Relaxed point defects in Sn2Ag4Hg3Se9 (P1)

Each is one defect in a periodic cell, named by the atoms that it adds and removes. Nearby atoms may have rearranged, and its site needn't be the most stable one. Unless it was free, the lattice is the bulk crystal's, which may come from another functional.

Sn in place of one Se atom (Ag12Hg9Se26Sn7, charge -1, atomic moments summing to 0.6 μB), relaxed in r2SCAN+rVV10:
54
Lattice="-9.1171 6.7141 0.0098 -9.1344 -6.7395 0.0063 3.0341 2.698 12.1334" pbc="T T T"
Sn -6.143 -0.134 0.032
Sn -9.105 6.685 0.041
Sn -12.293 -0.098 0.111
Se -10.582 -4.859 0.791
Se -7.754 1.722 0.785
Se -13.503 2.03 1.005
Ag -11.901 4.139 1.048
Ag -9.016 -2.761 1.06
Ag -6.288 3.712 1.547
Se -4.64 -0.875 1.956
Se -10.617 -0.82 1.967
Se -7.664 5.892 2.023
Ag -3.261 1.222 2.619
Ag -15.462 1.278 2.65
Ag -9.449 1.307 2.849
Se -7.725 -3.328 3.354
Se -4.533 3.379 3.426
Se -10.723 3.486 3.372
Hg -6.099 -1.383 4.212
Hg -12.066 -1.273 4.162
Hg -9.141 5.44 4.305
Se -13.68 0.795 4.625
Se -7.565 0.802 4.651
Se -1.593 0.815 4.692
Sn -9.181 -3.983 5.347
Sn -12.15 2.715 5.355
Sn -6.02 2.706 5.391
Se -10.557 -2.007 6.193
Se -4.462 -2.044 6.162
Se -7.461 4.676 6.172
Ag -6.161 6.976 6.597
Ag -9.037 0.147 6.751
Ag -3.059 0.142 6.794
Se -10.773 1.984 7.373
Se 1.283 2.043 7.394
Se -4.658 2.07 7.448
Ag -5.999 -3.016 8.078
Ag -8.984 3.718 8.108
Ag -2.941 3.906 8.226
Se -4.537 6.018 8.395
Se -7.407 -0.826 8.53
Se -10.578 5.82 8.577
Hg -0.606 1.382 9.318
Hg -6.57 1.459 9.328
Hg -12.449 1.354 9.51
Se -13.731 3.582 10.294
Se -1.524 3.536 10.389
Se -7.677 3.565 10.375
Hg -5.54 5.439 10.654
Hg -8.703 -0.864 10.798
Hg -2.456 -1.318 10.896
Se -4.439 0.624 11.219
Se -7.408 7.457 11.177
Sn -10.909 0.431 11.558

Sn in place of one Ag atom (Ag11Hg9Se27Sn7, charge +3), relaxed in r2SCAN+rVV10:
54
Lattice="-9.1171 6.7141 0.0098 -9.1344 -6.7395 0.0063 3.0341 2.698 12.1334" pbc="T T T"
Sn -12.209 -0.081 0.082
Sn -6.162 -0.031 0.068
Sn -9.149 6.671 0.096
Se -7.544 1.968 0.867
Ag -5.9 4.022 0.93
Se -10.588 -4.857 1.014
Se -13.614 1.843 1.008
Ag -8.971 -2.736 1.095
Ag -11.981 3.949 1.145
Se -4.619 -0.888 1.914
Se -10.669 -0.885 1.953
Se -7.633 5.79 1.956
Ag -9.339 1.203 2.67
Ag -15.479 1.134 2.82
Ag -3.398 1.227 2.759
Se -7.611 -3.349 3.317
Se -4.715 3.426 3.274
Se -10.743 3.288 3.41
Hg -9.438 5.553 3.884
Hg -11.981 -1.72 4.151
Hg -6.075 -1.275 4.154
Se -13.642 0.651 4.74
Se -7.617 0.835 4.672
Se -1.68 0.839 4.802
Sn -9.084 -4.066 5.24
Sn -6.004 2.687 5.342
Sn -12.196 2.803 5.452
Se -7.559 4.759 5.985
Se -10.388 -2.065 6.19
Se -4.521 -1.969 6.184
Ag -9.11 0.209 6.71
Sn -6.028 6.737 6.75
Ag -3.164 0.188 6.937
Se 1.424 1.902 7.382
Se -10.729 2.081 7.411
Se -4.728 2.157 7.462
Ag -6.057 -2.935 8.08
Ag -8.983 3.921 8.057
Ag -2.913 3.909 8.063
Se -7.602 -0.848 8.536
Se -10.587 5.923 8.641
Se -4.471 6.056 8.659
Hg -6.456 1.283 9.414
Hg -12.411 1.651 9.443
Hg -0.713 1.422 9.576
Se -4.703 -3.079 10.345
Se -7.666 3.462 10.279
Se -1.617 3.69 10.348
Hg -8.407 -1.353 10.876
Hg -2.489 -1.31 10.928
Hg -5.865 5.426 10.899
Se -10.448 0.664 11.174
Se -4.427 0.681 11.262
Se -7.562 7.493 11.257

Sn in place of one Ag atom (Ag11Hg9Se27Sn7, charge +1), loosely relaxed in r2SCAN+rVV10:
54
Lattice="-9.1171 6.7141 0.0098 -9.1344 -6.7395 0.0063 3.0341 2.698 12.1334" pbc="T T T"
Sn -0.068 -0.034 0.007
Sn -6.035 -0.108 0.097
Sn -12.208 -0.145 0.234
Se -10.611 -4.847 0.934
Ag -8.916 -2.766 0.982
Se -13.616 1.846 1.033
Ag -11.947 3.958 0.977
Se -7.436 1.811 1.083
Ag -5.853 3.983 1.083
Se -7.695 5.792 1.88
Se -4.575 -0.982 1.979
Se -10.717 -1.08 2.063
Ag -9.496 1.091 2.73
Ag -15.634 1.178 2.737
Ag -3.396 1.195 2.704
Se -7.714 -3.304 3.336
Se -10.749 3.322 3.291
Se -4.581 3.43 3.37
Hg -9.363 5.485 3.992
Hg -6.18 -1.268 4.198
Hg -12.185 -1.302 4.376
Se -13.853 0.728 4.681
Se -7.692 0.836 4.701
Se -1.634 0.861 4.726
Sn -12.355 2.74 5.187
Sn -9.15 -3.976 5.329
Sn -6.089 2.743 5.292
Se -7.495 4.849 5.853
Se -4.498 -1.954 6.1
Se -10.475 -1.98 6.235
Ag -9.165 0.301 6.834
Ag -3.146 0.25 6.804
Ag -6.072 6.888 6.911
Se -11.019 2.07 7.264
Se -7.753 -4.647 7.369
Se -4.842 2.116 7.438
Sn -8.861 3.711 8.047
Ag -6.045 -2.803 8.052
Ag -2.905 3.719 8.066
Se -10.554 5.861 8.542
Se -7.551 -0.681 8.608
Se -4.421 5.887 8.618
Hg -0.323 1.409 9.342
Hg -12.787 1.479 9.344
Hg -6.509 1.442 9.611
Se -1.543 3.511 10.318
Se -13.781 3.651 10.309
Se -7.472 3.6 10.748
Hg -8.611 -1.257 10.86
Hg -11.493 5.33 10.902
Hg -5.241 5.483 10.997
Se -4.307 0.64 11.203
Se -10.546 0.743 11.206
Se -7.387 7.37 11.171

Sn in place of one Ag atom (Ag11Hg9Se27Sn7, charge +2, atomic moments summing to 0.7 μB), loosely relaxed in r2SCAN+rVV10:
54
Lattice="-9.1171 6.7141 0.0098 -9.1344 -6.7395 0.0063 3.0341 2.698 12.1334" pbc="T T T"
Sn -12.2 -0.092 0.077
Sn -6.15 -0.044 0.085
Sn -9.15 6.655 0.098
Se -7.537 1.936 0.926
Se -10.596 -4.863 0.98
Se -13.622 1.831 0.992
Ag -5.907 4.014 0.953
Ag -8.963 -2.758 1.078
Ag -11.997 3.936 1.116
Se -10.654 -0.892 1.942
Se -4.602 -0.897 1.923
Se -7.612 5.812 1.953
Ag -9.362 1.203 2.728
Ag -3.383 1.218 2.765
Ag -15.481 1.149 2.855
Se -7.661 -3.364 3.34
Se -4.711 3.404 3.283
Se -10.708 3.347 3.372
Hg -9.322 5.534 3.99
Hg -12.064 -1.594 4.132
Hg -6.07 -1.334 4.155
Se -13.591 0.701 4.693
Se -7.616 0.761 4.682
Se -1.659 0.826 4.779
Sn -9.153 -4.016 5.285
Sn -6.056 2.674 5.321
Sn -12.146 2.778 5.393
Se -7.577 4.68 6.002
Se -10.466 -1.999 6.152
Se -4.486 -2.002 6.163
Ag -9.12 0.226 6.758
Sn -6.058 6.772 6.787
Ag -3.145 0.18 6.91
Se 1.266 2.029 7.434
Se -10.761 2.082 7.423
Se -4.733 2.136 7.425
Ag -6.041 -2.965 8.043
Ag -2.904 3.873 8.034
Ag -8.982 3.902 8.076
Se -7.569 -0.842 8.537
Se -10.571 5.929 8.626
Se -4.38 6 8.714
Hg -6.478 1.328 9.384
Hg -12.489 1.618 9.428
Hg -0.669 1.444 9.526
Se -4.709 -3.067 10.335
Se -7.654 3.505 10.298
Se -1.624 3.68 10.355
Hg -8.45 -1.324 10.858
Hg -2.464 -1.293 10.909
Hg -5.757 5.424 10.906
Se -10.462 0.67 11.185
Se -4.424 0.685 11.25
Se -7.541 7.464 11.246

Sn in place of one Hg atom (Ag12Hg8Se27Sn7, charge +2), loosely relaxed in r2SCAN+rVV10:
54
Lattice="-9.1171 6.7141 0.0098 -9.1344 -6.7395 0.0063 3.0341 2.698 12.1334" pbc="T T T"
Sn -12.163 0.008 0.156
Sn -9.025 6.624 0.17
Se -7.632 2.041 0.748
Ag -5.841 4.071 0.902
Se -10.606 -4.967 1.004
Se -13.682 1.885 1.003
Ag -9.065 -2.778 1.095
Ag -12.106 4.032 1.242
Se -4.775 -0.856 1.955
Se -10.624 -0.803 1.995
Se -7.603 5.724 2.039
Ag -3.479 1.201 2.795
Ag -9.403 1.362 2.776
Ag -15.567 1.139 2.888
Se -4.667 3.463 3.234
Se -7.75 -3.362 3.358
Se -10.77 3.461 3.461
Hg -12.191 -1.368 4.195
Hg -6.133 -1.48 4.297
Hg -9.157 5.405 4.374
Se -7.541 0.799 4.561
Se -1.586 0.794 4.612
Se -13.728 0.738 4.752
Sn -6.066 2.764 5.257
Sn -9.187 -4.027 5.367
Sn -12.238 2.709 5.422
Se -10.55 -1.993 6.15
Se -7.411 4.731 6.187
Se -4.547 -2.057 6.269
Ag -9.187 0.249 6.451
Ag -3.067 0.094 6.674
Ag -6.024 6.926 6.862
Se -4.449 2.256 7.199
Se -10.854 1.97 7.443
Se 1.267 1.979 7.419
Ag -9.075 3.781 7.948
Ag -6.261 -2.845 8.153
Ag -2.829 4.088 8.248
Se -7.689 -0.637 8.473
Se -10.633 5.85 8.572
Se -4.579 6.012 8.845
Hg -5.916 1.133 9.028
Hg -0.76 1.473 9.211
Hg -12.373 1.462 9.651
Se -7.607 3.396 10.219
Se -13.836 3.539 10.313
Se -1.468 3.626 10.427
Hg -8.067 -1.332 10.846
Sn -6.046 5.373 10.802
Hg -2.483 -1.375 10.856
Se -10.283 0.7 11.215
Se -4.467 0.653 11.285
Se -7.57 7.429 11.346
Sn -3.141 2.668 12.13

Sn in place of one Hg atom (Ag12Hg8Se27Sn7, charge +1, atomic moments summing to 0.7 μB), relaxed in r2SCAN+rVV10:
54
Lattice="-9.1171 6.7141 0.0098 -9.1344 -6.7395 0.0063 3.0341 2.698 12.1334" pbc="T T T"
Sn -12.22 -0.102 0.131
Sn -6.087 -0.099 0.083
Sn -9.101 6.707 0.152
Se -7.494 1.884 0.923
Se -10.617 -4.849 1.032
Se -13.631 1.847 1.003
Ag -5.881 3.994 0.97
Ag -8.975 -2.732 1.088
Ag -11.953 3.912 1.083
Se -4.601 -0.967 1.961
Se -10.674 -0.88 1.99
Se -7.632 5.759 1.982
Ag -9.432 1.271 2.741
Ag -15.568 1.165 2.825
Ag -3.465 1.196 2.796
Se -4.667 3.44 3.304
Se -7.694 -3.324 3.356
Se -10.738 3.416 3.407
Hg -6.072 -1.377 4.243
Hg -12.208 -1.337 4.213
Hg -9.142 5.397 4.276
Se -7.593 0.777 4.636
Se -1.569 0.792 4.649
Se -13.748 0.764 4.738
Sn -9.168 -4.001 5.325
Sn -6.09 2.738 5.298
Sn -12.214 2.713 5.374
Se -10.578 -2.028 6.156
Se -4.486 -2.031 6.213
Se -7.457 4.717 6.169
Ag -9.195 0.19 6.6
Ag -3.02 0.128 6.755
Ag -6.088 6.914 6.839
Se -4.586 2.139 7.294
Se -10.831 2.025 7.415
Se 1.289 2.042 7.392
Ag -9.008 3.769 8.048
Ag -6.098 -2.893 8.117
Ag -2.9 3.929 8.218
Se -7.639 -0.762 8.505
Se -10.586 5.857 8.61
Se -4.495 6.004 8.697
Hg -0.748 1.517 9.141
Hg -6.291 1.341 9.151
Hg -12.551 1.527 9.455
Se -7.655 3.421 10.277
Se -13.799 3.627 10.363
Se -1.516 3.618 10.416
Hg -8.268 -1.257 10.883
Hg -2.461 -1.259 10.917
Sn -5.884 5.462 10.864
Se -10.44 0.668 11.189
Se -4.436 0.686 11.245
Se -7.564 7.575 11.24

Ag in place of one Hg atom (Ag25Hg17Se54Sn12, charge -1), relaxed in r2SCAN+rVV10:
108
Lattice="6.1012 13.462 -0.0019 9.1179 2.7064 12.128 6.083 -9.412 -12.1433" pbc="T T T"
Sn 9.094 -2.751 -12.069
Sn 12.181 3.986 -12.068
Se 7.507 -6.02 -8.761
Se 10.665 0.801 -8.7
Ag 12.258 2.815 -7.99
Hg 9.095 -4.024 -7.946
Se 7.584 -1.902 -7.45
Se 10.664 4.794 -7.449
Sn 9.146 0.049 -6.834
Sn 12.116 6.756 -6.796
Se 4.673 -4.677 -5.983
Se 10.753 -4.698 -6.008
Se 7.719 2.011 -5.993
Se 13.747 2.02 -6.033
Ag 6.081 -2.492 -5.385
Ag 12.137 -2.492 -5.434
Ag 9.126 4.209 -5.426
Ag 15.139 4.163 -5.431
Se 10.504 -0.601 -4.756
Se 13.573 6.134 -4.775
Se 4.417 -0.617 -4.741
Se 7.477 6.101 -4.747
Ag 9.228 7.928 -4.051
Ag 9.225 -5.522 -4.042
Ag 6.194 1.181 -4.037
Ag 12.281 1.208 -4.048
Se 13.696 -3.427 -3.566
Se 10.678 3.273 -3.552
Se 16.749 3.308 -3.559
Se 7.632 -3.465 -3.541
Se 4.616 3.251 -3.519
Se 7.639 9.985 -3.521
Hg 8.682 -1.224 -2.862
Hg 14.788 -1.204 -2.874
Hg 11.76 5.501 -2.875
Hg 2.582 -1.24 -2.826
Hg 5.64 5.499 -2.829
Hg 17.854 5.497 -2.805
Se 7.556 0.892 -1.801
Se 13.636 0.897 -1.808
Se 10.602 7.613 -1.82
Se 16.693 7.634 -1.817
Hg 12.743 -3.933 -1.258
Hg 9.69 2.802 -1.254
Hg 15.772 2.799 -1.263
Hg 12.723 9.517 -1.252
Hg 3.557 2.767 -1.246
Hg 6.614 9.543 -1.22
Se 4.681 -1.983 -0.901
Se 10.765 -1.978 -0.896
Se 7.721 4.746 -0.88
Se 13.813 4.76 -0.887
Sn 6.041 -0.052 0.059
Sn 12.137 -0.056 0.059
Sn 9.097 6.679 0.055
Sn 15.196 6.684 0.056
Se 13.736 -4.843 0.94
Se 10.716 1.894 0.942
Se 16.802 1.913 0.935
Se 13.765 8.625 0.943
Se 4.609 1.88 0.951
Se 7.676 8.616 0.954
Ag 15.369 -2.75 1.094
Ag 9.282 -2.721 1.071
Ag 6.26 3.969 1.098
Ag 12.356 3.997 1.095
Ag 9.298 10.74 1.071
Ag 18.505 3.962 1.19
Se 7.543 -0.882 1.949
Se 10.602 5.841 1.94
Se 16.727 5.86 1.927
Se 7.565 12.542 1.939
Se 13.638 -0.883 1.95
Se 4.521 5.83 1.953
Ag 14.905 1.236 2.745
Ag 5.711 7.994 2.747
Ag 2.694 1.192 2.772
Ag 8.813 1.232 2.752
Ag 11.862 7.959 2.759
Ag 17.972 7.97 2.819
Se 7.526 3.414 3.373
Se 13.619 3.423 3.366
Se 10.547 10.126 3.359
Se 16.63 10.153 3.351
Hg 12.153 -1.347 4.196
Hg 15.251 5.425 4.168
Hg 9.1 5.45 4.197
Hg 12.137 12.109 4.179
Se 4.519 0.774 4.694
Se 10.619 0.781 4.677
Se 7.574 7.543 4.665
Se 13.674 7.511 4.68
Sn 6.059 2.716 5.344
Sn 12.151 2.729 5.334
Sn 15.193 9.467 5.347
Sn 9.097 9.496 5.378
Se 10.745 4.715 6.122
Se 13.785 11.452 6.135
Ag 9.109 0.162 6.736
Ag 12.178 6.864 6.742
Se 7.465 2.064 7.379
Se 10.546 8.779 7.373
Ag 9.178 3.917 8.065
Ag 12.235 10.648 8.1
Se 10.561 3.602 10.287
Se 13.621 10.323 10.325
Se 10.744 7.446 11.259
Se 13.792 14.185 11.283
